Relaxed structures from a DFT study of Ni at the Σ9 (221)[1-10] symmetric tilt grain boundary in fcc Ag

They can include metastable forms and reference structures, such as a clean host or a free molecule. Learned potentials proposed many of the starting structures, and made any amorphous part.

A slab (Ag119Ni), relaxed in r2SCAN with the first 18 atoms held:
120
Lattice="8.7081 0 0 0 8.7081 0 0 0 39.79" pbc="T T F"
Ag 0.001 1.473 18.087
Ag 2.904 1.473 18.087
Ag 5.806 1.473 18.087
Ag 1.465 7.703 18.662
Ag 4.367 7.703 18.662
Ag 7.27 7.703 18.662
Ag 0.01 5.354 19.275
Ag 2.913 5.354 19.275
Ag 5.815 5.354 19.275
Ag 1.436 1 20.511
Ag 4.339 1 20.511
Ag 7.242 1 20.511
Ag 2.884 3.349 21.125
Ag 5.787 3.349 21.125
Ag 8.69 3.349 21.125
Ag 1.445 5.827 21.699
Ag 4.348 5.827 21.699
Ag 7.251 5.827 21.699
Ag 1.44 7.709 6.53
Ag 4.343 7.709 6.531
Ag 7.245 7.709 6.53
Ag 2.892 5.329 7.127
Ag 5.794 5.329 7.127
Ag 8.697 5.329 7.127
Ag 1.44 2.943 7.76
Ag 4.343 2.942 7.76
Ag 7.245 2.943 7.76
Ag 2.892 0.564 8.402
Ag 5.795 0.564 8.402
Ag 8.697 0.564 8.402
Ag 1.441 6.817 9.183
Ag 4.343 6.817 9.184
Ag 7.246 6.817 9.183
Ag 2.892 4.364 9.828
Ag 5.794 4.364 9.828
Ag 8.697 4.365 9.828
Ag 1.441 1.937 10.496
Ag 4.344 1.937 10.495
Ag 7.247 1.937 10.496
Ag 2.894 8.251 11.199
Ag 5.797 8.251 11.199
Ag 8.699 8.25 11.198
Ag 1.445 5.815 11.866
Ag 4.347 5.815 11.866
Ag 7.25 5.815 11.866
Ag 2.898 3.381 12.543
Ag 5.801 3.381 12.543
Ag 8.704 3.381 12.543
Ag 1.448 0.979 13.249
Ag 4.351 0.979 13.249
Ag 7.254 0.979 13.249
Ag 2.901 7.265 13.921
Ag 5.804 7.265 13.922
Ag 8.707 7.265 13.921
Ag 1.451 4.821 14.578
Ag 4.354 4.821 14.578
Ag 7.257 4.821 14.578
Ag 0 2.418 15.308
Ag 2.903 2.418 15.307
Ag 5.806 2.418 15.308
Ag 1.451 0.013 15.983
Ag 4.354 0.013 15.983
Ag 7.257 0.013 15.983
Ag 0.003 6.264 16.597
Ag 2.906 6.264 16.597
Ag 5.809 6.264 16.597
Ag 1.456 3.834 17.355
Ag 4.358 3.834 17.354
Ag 7.261 3.834 17.355
Ag 2.89 8.186 22.431
Ag 5.792 8.186 22.431
Ag 8.695 8.189 22.436
Ag 1.433 1.911 23.19
Ag 4.337 1.911 23.184
Ag 7.24 1.911 23.189
Ag 2.886 4.367 23.803
Ag 5.792 4.367 23.803
Ag 8.693 4.367 23.806
Ag 1.433 6.772 24.481
Ag 4.337 6.765 24.481
Ag 7.241 6.771 24.481
Ag 2.884 0.466 25.199
Ag 5.786 0.466 25.199
Ag 8.689 0.477 25.221
Ag 1.43 2.909 25.87
Ag 4.334 2.913 25.856
Ag 7.239 2.909 25.87
Ag 2.874 5.321 26.545
Ag 5.791 5.321 26.546
Ag 8.686 5.327 26.542
Ag 1.427 7.742 27.233
Ag 4.33 7.727 27.23
Ag 7.234 7.742 27.232
Ag 2.882 1.459 27.9
Ag 5.775 1.458 27.9
Ag 8.682 1.488 27.969
Ag 1.393 3.863 28.617
Ag 4.327 3.884 28.587
Ag 7.261 3.863 28.62
Ag 2.868 6.289 29.272
Ag 5.783 6.289 29.272
Ag 8.68 6.302 29.265
Ag 1.399 0.042 29.933
Ag 4.325 0.012 29.933
Ag 7.253 0.042 29.933
Ag 2.827 2.448 30.579
Ag 5.824 2.447 30.579
Ni 8.68 2.45 30.589
Ag 1.408 4.863 31.319
Ag 4.325 4.897 31.35
Ag 7.241 4.863 31.321
Ag 2.865 7.275 31.983
Ag 5.785 7.276 31.982
Ag 8.679 7.254 31.987
Ag 1.401 0.975 32.561
Ag 4.325 0.956 32.617
Ag 7.251 0.975 32.561
Ag 8.679 3.3 33.109
Ag 2.885 3.337 33.224
Ag 5.765 3.337 33.224

A slab (Ag119Ni), relaxed in r2SCAN with the first 18 atoms held:
120
Lattice="8.7081 0 0 0 8.7081 0 0 0 39.79" pbc="T T F"
Ag 0.001 1.473 18.087
Ag 2.904 1.473 18.087
Ag 5.806 1.473 18.087
Ag 1.465 7.703 18.662
Ag 4.367 7.703 18.662
Ag 7.27 7.703 18.662
Ag 0.01 5.354 19.275
Ag 2.913 5.354 19.275
Ag 5.815 5.354 19.275
Ag 1.436 1 20.511
Ag 4.339 1 20.511
Ag 7.242 1 20.511
Ag 2.884 3.349 21.125
Ag 5.787 3.349 21.125
Ag 8.69 3.349 21.125
Ag 1.445 5.827 21.699
Ag 4.348 5.827 21.699
Ag 7.251 5.827 21.699
Ag 1.437 7.709 6.529
Ag 4.339 7.709 6.529
Ag 7.242 7.709 6.529
Ag 2.888 5.328 7.126
Ag 5.791 5.329 7.126
Ag 8.694 5.329 7.127
Ag 1.437 2.942 7.76
Ag 4.34 2.942 7.76
Ag 7.242 2.942 7.76
Ag 2.889 0.563 8.402
Ag 5.791 0.563 8.402
Ag 8.694 0.563 8.402
Ag 1.438 6.817 9.183
Ag 4.34 6.817 9.183
Ag 7.243 6.817 9.183
Ag 2.889 4.364 9.828
Ag 5.791 4.364 9.828
Ag 8.694 4.364 9.828
Ag 1.438 1.937 10.495
Ag 4.341 1.937 10.495
Ag 7.244 1.937 10.495
Ag 2.891 8.25 11.198
Ag 5.794 8.25 11.198
Ag 8.697 8.25 11.198
Ag 1.442 5.815 11.866
Ag 4.345 5.815 11.865
Ag 7.247 5.815 11.865
Ag 2.896 3.381 12.543
Ag 5.799 3.381 12.543
Ag 8.702 3.381 12.543
Ag 1.447 0.978 13.249
Ag 4.349 0.979 13.249
Ag 7.252 0.979 13.249
Ag 2.899 7.264 13.921
Ag 5.802 7.265 13.921
Ag 8.705 7.264 13.921
Ag 1.45 4.82 14.578
Ag 4.352 4.821 14.577
Ag 7.255 4.821 14.577
Ag 2.902 2.418 15.308
Ag 5.805 2.418 15.308
Ag 8.707 2.418 15.308
Ag 1.45 0.013 15.983
Ag 4.353 0.013 15.983
Ag 7.256 0.013 15.983
Ag 0.003 6.264 16.597
Ag 2.905 6.264 16.597
Ag 5.808 6.264 16.597
Ag 1.455 3.833 17.355
Ag 4.358 3.834 17.355
Ag 7.261 3.834 17.355
Ag 2.888 8.189 22.432
Ag 5.792 8.188 22.43
Ag 8.695 8.189 22.432
Ag 1.433 1.91 23.192
Ag 4.336 1.908 23.189
Ag 7.239 1.909 23.189
Ag 2.885 4.367 23.803
Ag 5.789 4.367 23.801
Ag 8.692 4.367 23.803
Ag 1.433 6.775 24.48
Ag 4.335 6.775 24.476
Ag 7.24 6.774 24.477
Ag 2.882 0.468 25.213
Ag 5.785 0.463 25.212
Ag 8.688 0.468 25.214
Ag 1.43 2.915 25.872
Ag 4.333 2.909 25.862
Ag 7.235 2.908 25.862
Ag 2.878 5.337 26.535
Ag 5.781 5.34 26.526
Ag 8.685 5.337 26.535
Ag 1.424 7.736 27.252
Ag 4.32 7.732 27.251
Ag 7.237 7.732 27.251
Ag 5.777 1.448 27.923
Ag 2.873 1.463 27.924
Ag 8.681 1.464 27.924
Ag 1.421 3.917 28.599
Ag 4.33 3.899 28.565
Ag 7.22 3.899 28.565
Ag 2.844 6.274 29.313
Ag 5.774 6.301 29.278
Ag 8.704 6.274 29.314
Ag 1.42 0.016 29.967
Ag 4.306 0.004 29.968
Ag 7.241 0.004 29.968
Ag 2.852 2.507 30.586
Ag 5.774 2.461 30.584
Ag 8.698 2.506 30.587
Ni 1.419 4.897 31.234
Ag 4.298 4.929 31.33
Ag 7.25 4.927 31.33
Ag 0.014 7.212 32.026
Ag 2.823 7.212 32.025
Ag 5.773 7.304 32.017
Ag 1.42 0.983 32.639
Ag 4.296 0.998 32.631
Ag 7.251 0.998 32.631
Ag 5.774 3.379 33.204
Ag 0.027 3.489 33.154
Ag 2.811 3.49 33.152

A slab (Ag119Ni, net moment 0.7 μB), relaxed in r2SCAN with the first 18 atoms held:
120
Lattice="8.7081 0 0 0 8.7081 0 0 0 39.79" pbc="T T F"
Ag 0.001 1.473 18.087
Ag 2.904 1.473 18.087
Ag 5.806 1.473 18.087
Ag 1.465 7.703 18.662
Ag 4.367 7.703 18.662
Ag 7.27 7.703 18.662
Ag 0.01 5.354 19.275
Ag 2.913 5.354 19.275
Ag 5.815 5.354 19.275
Ag 1.436 1 20.511
Ag 4.339 1 20.511
Ag 7.242 1 20.511
Ag 2.884 3.349 21.125
Ag 5.787 3.349 21.125
Ag 8.69 3.349 21.125
Ag 1.445 5.827 21.699
Ag 4.348 5.827 21.699
Ag 7.251 5.827 21.699
Ag 1.439 7.709 6.53
Ag 4.342 7.709 6.53
Ag 7.244 7.709 6.53
Ag 2.891 5.329 7.126
Ag 5.793 5.329 7.127
Ag 8.696 5.329 7.127
Ag 1.439 2.942 7.759
Ag 4.342 2.942 7.759
Ag 7.245 2.942 7.759
Ag 2.891 0.563 8.402
Ag 5.794 0.563 8.402
Ag 8.696 0.563 8.402
Ag 1.44 6.816 9.183
Ag 4.343 6.817 9.183
Ag 7.245 6.817 9.183
Ag 2.891 4.364 9.828
Ag 5.793 4.364 9.828
Ag 8.696 4.364 9.828
Ag 1.44 1.937 10.495
Ag 4.343 1.937 10.495
Ag 7.246 1.937 10.495
Ag 2.893 8.25 11.198
Ag 5.796 8.25 11.198
Ag 8.699 8.25 11.198
Ag 1.444 5.815 11.866
Ag 4.346 5.815 11.865
Ag 7.249 5.815 11.865
Ag 2.898 3.381 12.543
Ag 5.8 3.381 12.543
Ag 8.703 3.381 12.543
Ag 1.448 0.979 13.249
Ag 4.35 0.978 13.249
Ag 7.253 0.978 13.249
Ag 2.901 7.264 13.921
Ag 5.803 7.265 13.921
Ag 8.706 7.264 13.921
Ag 1.451 4.821 14.578
Ag 4.354 4.821 14.577
Ag 7.256 4.821 14.578
Ag 0 2.418 15.308
Ag 2.903 2.418 15.308
Ag 5.806 2.418 15.308
Ag 1.451 0.013 15.983
Ag 4.353 0.013 15.983
Ag 7.256 0.013 15.983
Ag 0.003 6.264 16.597
Ag 2.906 6.264 16.597
Ag 5.809 6.264 16.597
Ag 1.456 3.834 17.355
Ag 4.358 3.834 17.354
Ag 7.261 3.834 17.354
Ag 2.889 8.187 22.432
Ag 5.792 8.188 22.433
Ag 8.695 8.187 22.432
Ag 1.435 1.91 23.189
Ag 4.337 1.91 23.19
Ag 7.239 1.91 23.19
Ag 2.888 4.368 23.803
Ag 5.79 4.368 23.803
Ag 8.693 4.368 23.803
Ag 1.434 6.77 24.48
Ag 4.337 6.772 24.48
Ag 7.24 6.772 24.48
Ag 2.884 0.465 25.207
Ag 5.787 0.467 25.212
Ag 8.69 0.465 25.207
Ag 1.432 2.914 25.861
Ag 4.336 2.914 25.863
Ag 7.237 2.914 25.864
Ag 2.884 5.334 26.541
Ag 5.784 5.334 26.542
Ag 8.685 5.334 26.541
Ag 1.428 7.73 27.246
Ag 4.332 7.732 27.247
Ag 7.234 7.732 27.248
Ag 2.881 1.464 27.906
Ag 5.78 1.469 27.92
Ag 8.68 1.464 27.906
Ag 1.425 3.903 28.584
Ag 4.326 3.899 28.596
Ag 7.231 3.899 28.596
Ag 2.875 6.289 29.308
Ag 5.777 6.28 29.307
Ag 8.68 6.29 29.308
Ag 1.422 0.026 29.941
Ag 4.331 0.009 29.946
Ag 7.222 0.009 29.946
Ag 2.864 2.453 30.588
Ag 5.778 2.466 30.608
Ag 8.691 2.453 30.588
Ag 1.424 4.928 31.409
Ag 4.312 4.92 31.422
Ag 7.243 4.92 31.422
Ag 5.777 7.299 32.025
Ag 0.008 7.358 32.025
Ag 2.839 7.358 32.024
Ni 1.423 1.028 32.412
Ag 4.29 0.96 32.639
Ag 7.265 0.96 32.639
Ag 0.016 3.248 33.238
Ag 2.83 3.247 33.237
Ag 5.777 3.321 33.255

A slab (Ag119Ni, net moment 0.9 μB), relaxed in r2SCAN with the first 18 atoms held:
120
Lattice="8.7081 0 0 0 8.7081 0 0 0 39.79" pbc="T T F"
Ag 0.001 1.473 18.087
Ag 2.904 1.473 18.087
Ag 5.806 1.473 18.087
Ag 1.465 7.703 18.662
Ag 4.367 7.703 18.662
Ag 7.27 7.703 18.662
Ag 0.01 5.354 19.275
Ag 2.913 5.354 19.275
Ag 5.815 5.354 19.275
Ag 1.436 1 20.511
Ag 4.339 1 20.511
Ag 7.242 1 20.511
Ag 2.884 3.349 21.125
Ag 5.787 3.349 21.125
Ag 8.69 3.349 21.125
Ag 1.445 5.827 21.699
Ag 4.348 5.827 21.699
Ag 7.251 5.827 21.699
Ag 1.439 7.708 6.53
Ag 4.342 7.708 6.53
Ag 7.245 7.708 6.53
Ag 2.891 5.328 7.127
Ag 5.794 5.328 7.127
Ag 8.697 5.328 7.127
Ag 1.44 2.942 7.76
Ag 4.342 2.942 7.759
Ag 7.245 2.942 7.76
Ag 2.891 0.563 8.402
Ag 5.794 0.563 8.402
Ag 8.697 0.563 8.402
Ag 1.44 6.816 9.183
Ag 4.343 6.816 9.183
Ag 7.246 6.816 9.183
Ag 2.891 4.364 9.828
Ag 5.794 4.364 9.828
Ag 8.696 4.364 9.829
Ag 1.441 1.936 10.496
Ag 4.343 1.937 10.495
Ag 7.246 1.936 10.495
Ag 2.893 8.25 11.199
Ag 5.796 8.25 11.199
Ag 8.699 8.25 11.198
Ag 1.444 5.814 11.866
Ag 4.347 5.815 11.866
Ag 7.25 5.814 11.866
Ag 2.898 3.381 12.543
Ag 5.801 3.381 12.543
Ag 8.703 3.381 12.543
Ag 1.448 0.978 13.249
Ag 4.351 0.979 13.249
Ag 7.254 0.978 13.249
Ag 2.901 7.264 13.921
Ag 5.804 7.264 13.921
Ag 8.706 7.264 13.921
Ag 1.451 4.821 14.578
Ag 4.354 4.821 14.578
Ag 7.256 4.821 14.578
Ag 0 2.418 15.308
Ag 2.903 2.418 15.308
Ag 5.806 2.418 15.308
Ag 1.451 0.013 15.983
Ag 4.354 0.013 15.983
Ag 7.256 0.013 15.983
Ag 0.003 6.264 16.597
Ag 2.906 6.264 16.597
Ag 5.809 6.265 16.597
Ag 1.456 3.834 17.355
Ag 4.358 3.834 17.355
Ag 7.261 3.834 17.355
Ag 2.89 8.188 22.433
Ag 5.792 8.188 22.433
Ag 8.695 8.187 22.428
Ag 1.435 1.909 23.189
Ag 4.337 1.909 23.191
Ag 7.239 1.909 23.189
Ag 2.888 4.367 23.803
Ag 5.789 4.367 23.803
Ag 8.693 4.367 23.802
Ag 1.435 6.771 24.477
Ag 4.337 6.773 24.481
Ag 7.239 6.771 24.477
Ag 2.885 0.467 25.213
Ag 5.787 0.466 25.213
Ag 8.689 0.461 25.203
Ag 1.433 2.911 25.86
Ag 4.335 2.912 25.867
Ag 7.237 2.911 25.86
Ag 2.884 5.335 26.54
Ag 5.783 5.335 26.54
Ag 8.688 5.334 26.535
Ag 1.431 7.729 27.245
Ag 7.231 7.729 27.245
Ag 4.332 7.736 27.253
Ag 2.878 1.464 27.924
Ag 5.781 1.464 27.924
Ag 8.684 1.454 27.899
Ag 1.429 3.902 28.578
Ag 4.327 3.902 28.593
Ag 7.226 3.902 28.577
Ag 2.876 6.286 29.309
Ag 5.777 6.286 29.309
Ag 8.68 6.288 29.296
Ag 1.425 0.008 29.952
Ag 4.325 0.016 29.966
Ag 7.226 0.008 29.951
Ag 8.679 2.458 30.549
Ag 2.875 2.472 30.605
Ag 5.776 2.472 30.605
Ag 1.398 4.91 31.41
Ag 4.325 4.913 31.416
Ag 7.252 4.91 31.41
Ag 2.869 7.309 32.029
Ag 5.78 7.309 32.029
Ag 8.679 7.311 32.027
Ag 1.398 1.008 32.651
Ag 4.325 1.001 32.663
Ag 7.252 1.007 32.651
Ni 8.677 3.269 32.984
Ag 2.806 3.359 33.258
Ag 5.843 3.358 33.258
